Relaxed structures from a DFT study of Zn at the Σ3 (111)[1-10] symmetric tilt grain boundary in bcc Mo

They can include metastable forms and reference structures, such as a clean host or a free molecule. Learned potentials proposed many of the starting structures, and made any amorphous part.

A bicrystal and its third vector (Mo119Zn), relaxed in r2SCAN:
120
Lattice="8.9117 0 -0.0011 4.4559 7.7178 -0.0011 -0.0033 -0.0022 27.7479" pbc="T T T"
Mo 7.802 1.927 -0.002
Mo 5.574 5.783 -0.003
Mo 0.941 0.735 1.215
Mo 5.397 0.741 1.218
Mo 3.163 4.597 1.22
Mo 7.619 4.59 1.218
Mo 5.403 3.305 1.91
Mo 9.859 3.302 1.899
Mo 7.633 7.162 1.894
Mo 12.089 7.164 1.899
Mo 3.163 2.024 2.846
Mo 7.625 2.021 2.849
Mo 5.391 5.884 2.846
Mo 9.846 5.884 2.849
Mo 0.95 0.73 3.785
Mo 5.404 0.727 3.783
Mo 3.174 4.591 3.785
Mo 7.635 4.592 3.783
Mo 5.394 3.309 4.673
Mo 9.85 3.311 4.676
Mo 7.62 7.169 4.676
Mo 12.076 7.167 4.676
Mo 3.167 2.024 5.579
Mo 7.619 2.024 5.576
Mo 5.393 5.88 5.579
Mo 9.849 5.882 5.581
Mo 0.937 0.737 6.493
Mo 5.396 0.73 6.497
Mo 3.165 4.596 6.496
Mo 7.628 4.596 6.497
Mo 5.396 3.308 7.389
Mo 9.847 3.303 7.411
Mo 7.619 7.17 7.408
Mo 12.082 7.173 7.411
Mo 3.157 2.016 8.321
Mo 7.63 2.018 8.323
Mo 5.396 5.893 8.321
Mo 9.849 5.882 8.339
Mo 5.388 0.734 9.224
Mo 3.161 4.598 9.223
Mo 7.621 4.602 9.224
Mo 0.941 0.735 9.261
Mo 5.395 3.309 10.017
Mo 9.859 3.288 10.122
Mo 7.615 7.173 10.122
Mo 12.101 7.172 10.122
Mo 9.847 5.884 11.03
Mo 7.588 2.042 11.07
Mo 3.204 2.051 11.091
Mo 5.388 5.835 11.09
Mo 5.393 0.712 12.005
Mo 3.154 4.602 12.016
Mo 7.644 4.609 12.003
Mo 0.951 0.73 12.053
Zn 5.408 3.303 12.525
Mo 9.84 3.334 12.683
Mo 7.629 7.164 12.693
Mo 12.052 7.164 12.683
Mo 3.375 1.94 13.902
Mo 7.802 1.924 13.88
Mo 5.575 5.75 13.901
Mo 10.016 5.79 13.885
Mo 5.708 3.136 14.966
Mo 10.227 3.099 15.08
Mo 7.96 6.982 15.094
Mo 12.456 6.961 15.08
Mo 5.741 0.567 15.726
Mo 7.95 4.393 15.725
Mo 1.276 0.55 15.784
Mo 3.51 4.406 15.791
Mo 3.53 1.828 16.714
Mo 7.959 1.837 16.686
Mo 5.752 5.678 16.714
Mo 10.205 5.686 16.708
Mo 5.738 3.119 17.616
Mo 10.182 3.122 17.648
Mo 7.962 6.981 17.648
Mo 12.414 6.987 17.648
Mo 1.284 0.546 18.535
Mo 5.751 0.547 18.531
Mo 3.523 4.399 18.535
Mo 7.973 4.395 18.531
Mo 3.519 1.834 19.428
Mo 7.966 1.833 19.429
Mo 5.742 5.684 19.428
Mo 10.198 5.69 19.429
Mo 5.742 3.117 20.349
Mo 10.202 3.116 20.356
Mo 7.972 6.975 20.352
Mo 12.428 6.973 20.356
Mo 1.288 0.543 21.265
Mo 5.741 0.542 21.261
Mo 3.512 4.405 21.265
Mo 7.972 4.405 21.261
Mo 3.518 1.827 22.185
Mo 7.973 1.829 22.183
Mo 5.747 5.688 22.185
Mo 10.201 5.688 22.185
Mo 5.747 3.114 23.077
Mo 10.202 3.113 23.084
Mo 7.975 6.973 23.083
Mo 12.431 6.975 23.084
Mo 1.28 0.547 23.975
Mo 5.736 0.549 23.977
Mo 3.51 4.405 23.976
Mo 7.963 4.405 23.977
Mo 3.519 1.828 24.909
Mo 7.972 1.829 24.909
Mo 5.747 5.687 24.909
Mo 10.204 5.686 24.905
Mo 5.732 3.123 25.856
Mo 10.187 3.124 25.852
Mo 7.958 6.982 25.854
Mo 12.414 6.981 25.852
Mo 1.286 0.544 26.552
Mo 5.745 0.538 26.555
Mo 3.518 4.401 26.557
Mo 7.977 4.404 26.554
Mo 3.346 1.926 27.745
Mo 10.028 5.783 27.742

A bicrystal and its third vector (Mo59Zn), relaxed in r2SCAN:
60
Lattice="4.4559 0 0.0024 0 7.7178 0.0033 0.0151 0.0118 27.6946" pbc="T T T"
Mo 3.343 1.931 0.003
Mo 1.115 5.789 0.001
Mo 1.124 0.859 1.201
Mo 3.353 4.719 1.209
Mo 1.124 3.41 1.904
Mo 3.352 7.273 1.904
Mo 3.352 2.145 2.843
Mo 1.124 6.006 2.84
Mo 1.124 0.845 3.781
Mo 3.351 4.708 3.779
Mo 1.124 3.432 4.67
Mo 3.352 7.288 4.672
Mo 3.352 2.145 5.577
Mo 1.124 6 5.582
Mo 1.124 0.849 6.491
Mo 3.352 4.714 6.494
Mo 1.124 3.417 7.389
Mo 3.352 7.299 7.409
Mo 3.352 2.129 8.314
Mo 1.124 6.006 8.326
Mo 3.351 4.724 9.213
Mo 1.124 0.845 9.258
Mo 1.124 3.422 10.023
Mo 3.352 7.265 10.107
Mo 3.352 2.209 11.091
Mo 1.123 5.942 11.089
Mo 1.124 0.817 11.981
Mo 3.351 4.796 12.172
Zn 1.123 3.372 12.506
Mo 3.35 7.325 12.656
Mo 3.362 1.958 13.862
Mo 1.131 5.733 13.903
Mo 1.137 3.068 14.941
Mo 3.368 6.834 15.027
Mo 1.139 0.503 15.673
Mo 3.365 4.299 15.748
Mo 3.366 1.737 16.634
Mo 1.139 5.597 16.671
Mo 1.138 3.029 17.582
Mo 3.366 6.907 17.595
Mo 1.138 0.462 18.48
Mo 3.366 4.302 18.488
Mo 3.366 1.747 19.378
Mo 1.138 5.6 19.377
Mo 1.137 3.033 20.299
Mo 3.366 6.885 20.299
Mo 1.137 0.455 21.213
Mo 3.365 4.321 21.215
Mo 3.365 1.741 22.131
Mo 1.137 5.602 22.132
Mo 1.137 3.026 23.025
Mo 3.365 6.888 23.029
Mo 1.137 0.471 23.923
Mo 3.365 4.327 23.924
Mo 3.365 1.741 24.859
Mo 1.137 5.598 24.855
Mo 1.137 3.042 25.808
Mo 3.366 6.9 25.806
Mo 1.137 0.457 26.489
Mo 3.365 4.317 26.496
